Relaxed structures: YLu2TaO7

Biaxial strain was applied to YLu2TaO7 in the (001) plane. Positive strain is tensile. Indices refer to the conventional cell of the ordered crystal (Cmcm). The atoms and the rest of the lattice relaxed, so that the only stress is the imposed one.

YLu2TaO7 (Cmcm), relaxed in HSE06 (VASP):
{"group": "Cmcm", "cell": {"a": 7.353, "b": 10.375, "c": 7.409}, "sites": [["Lu", "8g", 0.2327, 0.2663, 0.75], ["O", "4c", 0, 0.1313, 0.25], ["O", "4c", 0, 0.1395, 0.75], ["O", "4c", 0, 0.4318, 0.75], ["O", "16h", 0.1972, 0.3744, 0.0333], ["Ta", "4b", 0, 0.5, 0], ["Y", "4a", 0, 0, 0]]}

YLu2TaO7 (Cmcm), relaxed in PBEsol (VASP):
{"group": "Cmcm", "cell": {"a": 7.302, "b": 10.317, "c": 7.385}, "sites": [["Lu", "8g", 0.2318, 0.2672, 0.75], ["O", "4c", 0, 0.1322, 0.25], ["O", "4c", 0, 0.1391, 0.75], ["O", "4c", 0, 0.4289, 0.75], ["O", "16h", 0.1994, 0.3738, 0.0344], ["Ta", "4b", 0, 0.5, 0], ["Y", "4a", 0, 0, 0]]}

YLu2TaO7 (Cmcm), +0.75% biaxial strain in the (001) plane, relaxed in HSE06 (VASP):
{"group": "Cmcm", "cell": {"a": 7.409, "b": 10.453, "c": 7.371}, "sites": [["Lu", "8g", 0.2327, 0.2661, 0.25], ["O", "4c", 0, 0.1312, 0.75], ["O", "4c", 0, 0.1403, 0.25], ["O", "4c", 0, 0.4312, 0.25], ["O", "16h", 0.1961, 0.3747, 0.5337], ["Ta", "4b", 0, 0.5, 0], ["Y", "4a", 0, 0, 0]]}

YLu2TaO7 (Cmcm), +0.75% biaxial strain in the (001) plane, relaxed in PBEsol (VASP):
{"group": "Cmcm", "cell": {"a": 7.357, "b": 10.395, "c": 7.346}, "sites": [["Lu", "8g", 0.2318, 0.2669, 0.75], ["O", "4c", 0, 0.1321, 0.25], ["O", "4c", 0, 0.14, 0.75], ["O", "4c", 0, 0.4281, 0.75], ["O", "16h", 0.1983, 0.3743, 0.0349], ["Ta", "4b", 0, 0.5, 0], ["Y", "4a", 0, 0, 0]]}

YLu2TaO7 (Cmcm), +0.75% biaxial strain in the (001) plane, relaxed in r2SCAN (VASP):
{"group": "Cmcm", "cell": {"a": 7.409, "b": 10.444, "c": 7.371}, "sites": [["Lu", "8g", 0.2322, 0.2666, 0.25], ["O", "4c", 0, 0.1323, 0.75], ["O", "4c", 0, 0.1406, 0.25], ["O", "4c", 0, 0.4296, 0.25], ["O", "16h", 0.1969, 0.3743, 0.5344], ["Ta", "4b", 0, 0.5, 0], ["Y", "4a", 0, 0, 0]]}

YLu2TaO7 (Cmcm), +1.5% biaxial strain in the (001) plane, relaxed in HSE06 (VASP):
{"group": "Cmcm", "cell": {"a": 7.464, "b": 10.531, "c": 7.342}, "sites": [["Lu", "8g", 0.2327, 0.2657, 0.25], ["O", "4c", 0, 0.1309, 0.75], ["O", "4c", 0, 0.1411, 0.25], ["O", "4c", 0, 0.431, 0.25], ["O", "16h", 0.1949, 0.375, 0.5341], ["Ta", "4b", 0, 0.5, 0], ["Y", "4a", 0, 0, 0]]}

YLu2TaO7 (Cmcm), +1.5% biaxial strain in the (001) plane, relaxed in PBEsol (VASP):
{"group": "Cmcm", "cell": {"a": 7.412, "b": 10.472, "c": 7.309}, "sites": [["Lu", "8g", 0.2317, 0.2666, 0.75], ["O", "4c", 0, 0.132, 0.25], ["O", "4c", 0, 0.1408, 0.75], ["O", "4c", 0, 0.4274, 0.75], ["O", "16h", 0.1971, 0.3746, 0.0354], ["Ta", "4b", 0, 0.5, 0], ["Y", "4a", 0, 0, 0]]}

YLu2TaO7 (Cmcm), +1.5% biaxial strain in the (001) plane, relaxed in r2SCAN (VASP):
{"group": "Cmcm", "cell": {"a": 7.464, "b": 10.522, "c": 7.335}, "sites": [["Lu", "8g", 0.2322, 0.2663, 0.75], ["O", "4c", 0, 0.1322, 0.25], ["O", "4c", 0, 0.1415, 0.75], ["O", "4c", 0, 0.429, 0.75], ["O", "16h", 0.1958, 0.3747, 0.0348], ["Ta", "4b", 0, 0.5, 0], ["Y", "4a", 0, 0, 0]]}

YLu2TaO7 (Cmcm), +2.25% biaxial strain in the (001) plane, relaxed in HSE06 (VASP):
{"group": "Cmcm", "cell": {"a": 7.519, "b": 10.609, "c": 7.32}, "sites": [["Lu", "8g", 0.2327, 0.2653, 0.75], ["O", "4c", 0, 0.1306, 0.25], ["O", "4c", 0, 0.1418, 0.75], ["O", "4c", 0, 0.4311, 0.75], ["O", "16h", 0.1938, 0.3753, 0.0343], ["Ta", "4b", 0, 0.5, 0], ["Y", "4a", 0, 0, 0]]}

YLu2TaO7 (Cmcm), +2.25% biaxial strain in the (001) plane, relaxed in PBEsol (VASP):
{"group": "Cmcm", "cell": {"a": 7.467, "b": 10.55, "c": 7.272}, "sites": [["Lu", "8g", 0.2316, 0.2663, 0.75], ["O", "4c", 0, 0.1318, 0.25], ["O", "4c", 0, 0.1416, 0.75], ["O", "4c", 0, 0.4268, 0.75], ["O", "16h", 0.196, 0.375, 0.0359], ["Ta", "4b", 0, 0.5, 0], ["Y", "4a", 0, 0, 0]]}

YLu2TaO7 (Cmcm), +2.25% biaxial strain in the (001) plane, relaxed in r2SCAN (VASP):
{"group": "Cmcm", "cell": {"a": 7.519, "b": 10.599, "c": 7.301}, "sites": [["Lu", "8g", 0.2322, 0.2658, 0.25], ["O", "4c", 0, 0.132, 0.75], ["O", "4c", 0, 0.1422, 0.25], ["O", "4c", 0, 0.4286, 0.25], ["O", "16h", 0.1947, 0.375, 0.5352], ["Ta", "4b", 0, 0.5, 0], ["Y", "4a", 0, 0, 0]]}

YLu2TaO7 (Cmcm), +2.25% biaxial strain in the (001) plane, other dimensions held, relaxed in HSE06 (VASP):
{"group": "Cmcm", "cell": {"a": 7.519, "b": 10.609, "c": 7.41}, "sites": [["Lu", "8g", 0.2332, 0.2648, 0.75], ["O", "4c", 0, 0.1301, 0.25], ["O", "4c", 0, 0.1419, 0.75], ["O", "4c", 0, 0.4333, 0.75], ["O", "16h", 0.1938, 0.375, 0.0335], ["Ta", "4b", 0, 0.5, 0], ["Y", "4a", 0, 0, 0]]}

YLu2TaO7 (Cmcm), +2.25% biaxial strain in the (001) plane, other dimensions held, relaxed in PBEsol (VASP):
{"group": "Cmcm", "cell": {"a": 7.467, "b": 10.55, "c": 7.385}, "sites": [["Lu", "8g", 0.2321, 0.2658, 0.75], ["O", "4c", 0, 0.1311, 0.25], ["O", "4c", 0, 0.1416, 0.75], ["O", "4c", 0, 0.4296, 0.75], ["O", "16h", 0.196, 0.3746, 0.035], ["Ta", "4b", 0, 0.5, 0], ["Y", "4a", 0, 0, 0]]}

YLu2TaO7 (Cmcm), +2.25% biaxial strain in the (001) plane, other dimensions held, relaxed in r2SCAN (VASP):
{"group": "Cmcm", "cell": {"a": 7.519, "b": 10.599, "c": 7.408}, "sites": [["Lu", "8g", 0.2326, 0.2651, 0.25], ["O", "4c", 0, 0.1314, 0.75], ["O", "4c", 0, 0.142, 0.25], ["O", "4c", 0, 0.4312, 0.25], ["O", "16h", 0.1947, 0.3747, 0.5343], ["Ta", "4b", 0, 0.5, 0], ["Y", "4a", 0, 0, 0]]}
